Relaxed structures: P4/mmm FePt(001) on Pm-3m ScF3(100)

4 cells of FePt(001) on 2 of ScF3(100), with [010] along [011]; the film is strained by +4.5% and +4.5% in the plane and −5.0% along its normal. The learned potential PET-MAD placed the film on the substrate, for up to three pairs of terminations. DFT then relaxed up to 6 Å on each side of the interface, with the rest of the substrate held and the rest of the film rigid, and the same atoms of each slab alone.

The interface (30 F, 16 Fe, 16 Pt and 10 Sc atoms), relaxed in r2SCAN+rVV10:
72
Lattice="4.0316 4.0316 0 -4.0316 4.0316 0 0 0 46.08" pbc="T T F"
F 0.011 0.033 6.67
Sc 4.031 4.031 8.5
F 0.006 2.064 8.602
F -1.969 4.018 8.603
F 1.966 4.043 8.583
F -0.019 5.997 8.576
Sc -0.001 4.03 8.801
F 0.004 4.041 10.724
F 4.026 4.034 10.695
Sc 0 0 12.716
F 0 2.016 12.716
F -2.016 4.032 12.716
Sc 0 4.032 12.716
F 2.016 4.032 12.716
F 0 6.047 12.716
F 0 0 14.732
F 0 4.032 14.732
Sc 0 0 16.748
F 0 2.016 16.748
F -2.016 4.032 16.748
Sc 0 4.032 16.748
F 2.016 4.032 16.748
F 0 6.047 16.748
F 0 0 18.763
F 0 4.032 18.763
Sc 0 0 20.779
F 0 2.016 20.779
F -2.016 4.032 20.779
Sc 0 4.032 20.779
F 2.016 4.032 20.779
F 0 6.047 20.779
F -0.275 3.978 22.784
F -3.725 4.105 22.777
F 2.01 3.852 23.967
Sc 3.891 4.042 24.713
Sc 0.147 4.105 24.745
F -0.341 6.069 24.65
F -0.095 2.043 24.947
F -2.067 4.026 25.062
F 1.513 5.192 25.887
Fe 0.075 2.213 27.214
Fe -2.174 4.148 27.171
Fe 0.004 6.321 27.279
Fe 2.039 3.979 27.361
Pt -0.013 4.153 28.923
Pt 0.022 0.135 29.004
Pt -1.989 2.144 28.953
Pt 2.035 2.077 28.981
Fe 0.017 2.135 30.75
Fe 2.003 4.155 30.729
Fe 0.015 6.144 30.743
Fe -1.995 4.133 30.766
Pt 0.011 0.11 32.521
Pt -2.005 2.126 32.521
Pt 2.026 2.126 32.521
Pt 0.011 4.141 32.521
Fe 0.011 2.126 34.283
Fe -2.005 4.141 34.283
Fe 2.027 4.141 34.283
Fe 0.011 6.157 34.283
Pt 0.011 0.11 36.045
Pt -2.005 2.126 36.045
Pt 2.026 2.126 36.045
Pt 0.011 4.141 36.045
Fe 0.011 2.126 37.807
Fe -2.005 4.141 37.807
Fe 2.027 4.141 37.807
Fe 0.011 6.157 37.807
Pt 0.011 0.11 39.569
Pt -2.005 2.126 39.569
Pt 2.026 2.126 39.569
Pt 0.011 4.141 39.569

The strained slab of P4/mmm FePt(001) alone (16 Fe and 16 Pt atoms), relaxed in r2SCAN+rVV10:
32
Lattice="4.0316 4.0316 0 -4.0316 4.0316 0 0 0 25.6" pbc="T T F"
Fe 0.093 2.143 6.667
Fe -1.923 4.159 6.667
Fe 2.108 4.159 6.667
Fe 0.093 6.175 6.667
Pt 0.092 0.128 8.383
Pt -1.923 2.143 8.383
Pt 2.108 2.143 8.383
Pt 0.092 4.159 8.383
Fe 0.092 2.143 10.154
Fe -1.923 4.159 10.154
Fe 2.108 4.159 10.154
Fe 0.092 6.175 10.154
Pt 0.092 0.128 11.919
Pt -1.923 2.143 11.919
Pt 2.108 2.143 11.919
Pt 0.092 4.159 11.919
Fe 0.092 2.143 13.681
Fe -1.923 4.159 13.681
Fe 2.108 4.159 13.681
Fe 0.092 6.175 13.681
Pt 0.092 0.128 15.443
Pt -1.923 2.143 15.443
Pt 2.108 2.143 15.443
Pt 0.092 4.159 15.443
Fe 0.092 2.143 17.205
Fe -1.923 4.159 17.205
Fe 2.108 4.159 17.205
Fe 0.092 6.175 17.205
Pt 0.092 0.128 18.968
Pt -1.923 2.143 18.968
Pt 2.108 2.143 18.968
Pt 0.092 4.159 18.968

The interface (30 F, 16 Fe, 16 Pt and 10 Sc atoms), relaxed in r2SCAN+rVV10:
72
Lattice="4.0316 4.0316 0 -4.0316 4.0316 0 0 0 48" pbc="T T F"
F 0.011 0.033 6.845
Sc 4.031 4.031 8.675
F 0.006 2.064 8.777
F -1.969 4.018 8.778
F 1.966 4.043 8.758
F -0.019 5.997 8.751
Sc -0.001 4.03 8.976
F 0.004 4.041 10.899
F 4.026 4.034 10.87
Sc 0 0 12.891
F 0 2.016 12.891
F -2.016 4.032 12.891
Sc 0 4.032 12.891
F 2.016 4.032 12.891
F 0 6.047 12.891
F 0 0 14.907
F 0 4.032 14.907
Sc 0 0 16.923
F 0 2.016 16.923
F -2.016 4.032 16.923
Sc 0 4.032 16.923
F 2.016 4.032 16.923
F 0 6.047 16.923
F 0 0 18.939
F 0 4.032 18.939
Sc 0 0 20.954
F 0 2.016 20.954
F -2.016 4.032 20.954
Sc 0 4.032 20.954
F 2.016 4.032 20.954
F 0 6.047 20.954
F 0.006 4.034 22.951
F -0.003 8.06 22.979
Sc -4.026 4.033 24.946
F -0.026 1.986 24.99
Sc 0.005 4.033 25.004
F 2.052 3.999 25.004
F -2.042 4.069 24.989
F 0.04 6.08 25.003
F -0.006 4.02 26.879
Pt -0.94 0.996 28.901
Pt -2.97 3.026 28.905
Pt 1.079 3.01 28.928
Pt -0.964 5.054 28.933
Fe -0.951 3.018 30.539
Fe -2.956 5.045 30.527
Fe 1.07 5.04 30.538
Fe -0.957 7.044 30.526
Pt -0.946 1.002 32.33
Pt -2.966 3.022 32.327
Pt -0.947 5.035 32.348
Pt 1.067 3.021 32.355
Fe -0.948 3.02 34.083
Fe -2.964 5.036 34.083
Fe 1.068 5.036 34.083
Fe -0.948 7.052 34.083
Pt -0.948 1.004 35.845
Pt -2.964 3.02 35.845
Pt 1.068 3.02 35.845
Pt -0.948 5.036 35.845
Fe -0.948 3.02 37.607
Fe -2.964 5.036 37.607
Fe 1.068 5.036 37.607
Fe -0.948 7.052 37.607
Pt -0.948 1.004 39.369
Pt -2.964 3.02 39.369
Pt 1.068 3.02 39.369
Pt -0.948 5.036 39.369
Fe -0.948 3.02 41.131
Fe -2.964 5.036 41.131
Fe 1.068 5.036 41.131
Fe -0.948 7.052 41.131

The strained slab of P4/mmm FePt(001) alone (16 Fe and 16 Pt atoms), relaxed in r2SCAN+rVV10:
32
Lattice="4.0316 4.0316 0 -4.0316 4.0316 0 0 0 25.6" pbc="T T F"
Pt -0.946 1.003 6.725
Pt -2.962 3.019 6.725
Pt 1.07 3.019 6.725
Pt -0.946 5.034 6.725
Fe -0.946 3.019 8.356
Fe -2.961 5.034 8.356
Fe 1.07 5.034 8.356
Fe -0.946 7.05 8.356
Pt -0.945 1.003 10.181
Pt -2.961 3.019 10.181
Pt 1.071 3.019 10.181
Pt -0.945 5.034 10.181
Fe -0.945 3.019 11.919
Fe -2.961 5.035 11.919
Fe 1.071 5.035 11.919
Fe -0.945 7.05 11.919
Pt -0.945 1.003 13.681
Pt -2.961 3.019 13.681
Pt 1.071 3.019 13.681
Pt -0.945 5.035 13.681
Fe -0.945 3.019 15.443
Fe -2.961 5.035 15.443
Fe 1.071 5.035 15.443
Fe -0.945 7.05 15.443
Pt -0.945 1.003 17.205
Pt -2.961 3.019 17.205
Pt 1.071 3.019 17.205
Pt -0.945 5.035 17.205
Fe -0.945 3.019 18.968
Fe -2.961 5.035 18.968
Fe 1.071 5.035 18.968
Fe -0.945 7.05 18.968
